Relaxed point defects in Bi4SeS5 (C2/m)

Each is one defect in a periodic cell, named by the atoms that it adds and removes. Nearby atoms may have rearranged, and its site needn't be the most stable one. Unless it was free, the lattice is the bulk crystal's, which may come from another functional.

One interstitial Ga atom (Bi20GaS25Se5, charge +3), relaxed in r2SCAN+rVV10:
51
Lattice="8.806 -6.0979 -0.2434 -2.0208 -8.1305 7.8988 -6.7853 -6.0979 -7.6554" pbc="T T T"
Se -6.752 -6.099 -7.602
S -1.214 -10.168 -6.787
Bi 1.46 -10.206 -5.786
Bi -7.217 -8.155 -5.458
S -4.507 -8.347 -5.102
S 3.988 -9.803 -4.798
S 1.049 -8.065 -4.034
S 1.363 -12.345 -3.885
Ga 3.467 -7.84 -3.739
S -7.351 -10.248 -3.569
S -2.305 -10.17 -2.751
S -2.284 -6.083 -2.774
S -2.245 -14.256 -2.744
Bi 0.259 -14.242 -2.2
Bi 0.177 -10.162 -2.179
Bi 0.174 -6.024 -2.194
S 3.33 -6.705 -1.747
S 3.086 -10.348 -1.152
S 3.106 -14.283 -1.072
Bi 5.83 -10.185 -1.112
Bi 5.912 -6.16 -1.14
Bi -2.93 -16.271 -0.908
Bi -3 -12.183 -0.883
S -5.713 -12.206 -0.8
Bi -2.983 -8.159 -0.848
Se 0.012 -8.143 -0.173
Se 0 -12.181 -0.091
Se -0.067 -4.076 -0.124
Se -0.039 -16.286 0.032
Bi 3.037 -12.148 0.768
Bi 2.97 -8.231 0.767
Bi 2.88 -4.019 0.783
S 5.688 -8.179 0.886
Bi -5.837 -14.298 1.061
S -3.14 -14.224 1.086
Bi -5.832 -10.153 1.052
S -3.09 -10.173 1.076
S -3.094 -6.067 1.067
Bi -0.575 -14.086 2.037
Bi -0.257 -10.092 2.183
Bi -0.317 -6.006 2.171
S 2.278 -6.095 2.505
S 2.319 -10.062 2.635
S 2.04 -14.273 2.722
S -1.38 -8.095 3.732
S -0.601 -12.065 4.037
S 4.557 -12.194 4.946
S -4.285 -10.139 5.144
Bi 7.098 -12.211 5.463
Bi -1.714 -10.109 5.613
S 1.086 -9.908 6.753

One interstitial Ga atom (Bi20GaS25Se5, charge +1), relaxed in r2SCAN+rVV10:
51
Lattice="8.806 -6.0979 -0.2434 -2.0208 -8.1305 7.8988 -6.7853 -6.0979 -7.6554" pbc="T T T"
S -1.259 -10.171 -6.733
Bi -7.154 -8.302 -5.41
Bi 1.403 -10.476 -5.286
S -4.489 -8.402 -5.146
S 3.867 -9.673 -4.573
S 0.92 -7.752 -4.1
S 1.72 -12.627 -3.768
Ga 3.292 -7.655 -3.732
S -7.565 -10.284 -3.638
S -2.309 -10.137 -2.857
S -2.323 -6.042 -2.809
S -2.278 -14.279 -2.713
Bi 0.241 -10.056 -2.443
Bi 0.184 -5.927 -2.24
Bi 0.268 -14.354 -2.104
S 3.266 -6.552 -1.721
S 3.05 -10.323 -1.215
Bi 5.794 -10.159 -1.188
S 3.086 -14.389 -1.069
Bi 5.882 -6.151 -1.082
Bi -2.964 -12.165 -0.98
Bi -2.948 -8.162 -0.921
Bi -2.918 -16.277 -0.83
S -5.735 -12.208 -0.822
Se -0.025 -12.102 -0.266
Se -0.034 -8.007 -0.19
Se -0.123 -3.976 -0.153
Se -0.04 -16.368 0.042
Se -0.019 -0.052 0.008
Bi 2.977 -12.115 0.693
Bi 2.941 -8.225 0.743
Bi 2.893 -4.077 0.729
S 5.615 -8.168 0.895
Bi -5.875 -14.276 1.009
S -3.096 -10.119 1.037
S -3.149 -6.036 1.007
S -3.168 -14.144 1.057
Bi -5.854 -10.153 1.067
Bi -0.582 -13.91 1.976
Bi -0.356 -10.015 2.145
Bi -0.338 -6.143 2.127
S 2.287 -6.1 2.48
S 2.278 -10.117 2.552
S 2.043 -14.213 2.678
S -0.849 -12.055 3.876
S -0.551 -8.089 3.965
S 4.491 -12.189 4.989
S -4.272 -10.035 5.136
Bi 7.032 -12.172 5.578
Bi -1.74 -10.034 5.767
S 1.107 -9.913 6.758

One interstitial Ga atom (Bi20GaS25Se5, charge +2, atomic moments summing to 0.7 μB), loosely relaxed in r2SCAN+rVV10:
51
Lattice="8.806 -6.0979 -0.2434 -2.0208 -8.1305 7.8988 -6.7853 -6.0979 -7.6554" pbc="T T T"
S -1.056 -10.441 -6.827
Bi 1.457 -10.285 -5.823
Bi -7.065 -8.135 -5.546
S -4.517 -8.125 -5.039
S -4.493 -4.115 -5.004
Ga -2.286 -4.427 -4.297
S 0.62 -8.263 -4.089
S 1.233 -12.239 -3.857
S -2.114 -6.05 -2.685
S -2.293 -14.215 -2.569
S -2.28 -10.264 -2.622
Bi 0.58 -6.146 -2.261
Bi 0.307 -14.287 -2.232
Bi 0.324 -10.202 -2.226
S 3.115 -14.238 -1.15
S 3.138 -10.156 -1.136
S 3.155 -6.114 -1.149
Bi 5.837 -6.103 -1.145
S -5.643 -12.168 -1.007
Bi 5.855 -10.182 -0.986
Bi -2.875 -16.268 -0.875
Bi -3.011 -8.19 -0.774
Bi -2.958 -12.091 -0.748
Se 0.083 -4.04 -0.053
Se 0.033 -8.143 0.041
Se 0.055 -16.286 0.067
Se 0.007 -12.206 0.148
Bi 2.957 -12.174 0.828
Bi 2.984 -8.141 0.826
S 5.716 -8.072 0.817
Bi 2.884 -4.055 0.838
Bi -5.905 -14.194 0.947
Bi -5.865 -10.115 1.016
S -3.106 -9.997 1.143
S -3.11 -6.06 1.099
S -3.347 -13.622 1.783
Bi -0.265 -6.096 2.102
Bi -0.234 -14.27 2.218
Bi -0.2 -10.173 2.165
S 2.298 -14.274 2.684
S 2.32 -10.145 2.685
S 2.246 -6.058 2.672
S 7.385 -10.077 3.549
S -1.355 -7.991 3.847
S -0.635 -12.249 4.078
S -4.011 -10.583 4.767
S 4.494 -11.994 5.051
Bi 7.188 -12.126 5.404
Bi -1.495 -10.135 5.553
S 1.242 -10.166 6.708
Se -2.034 -8.138 7.809
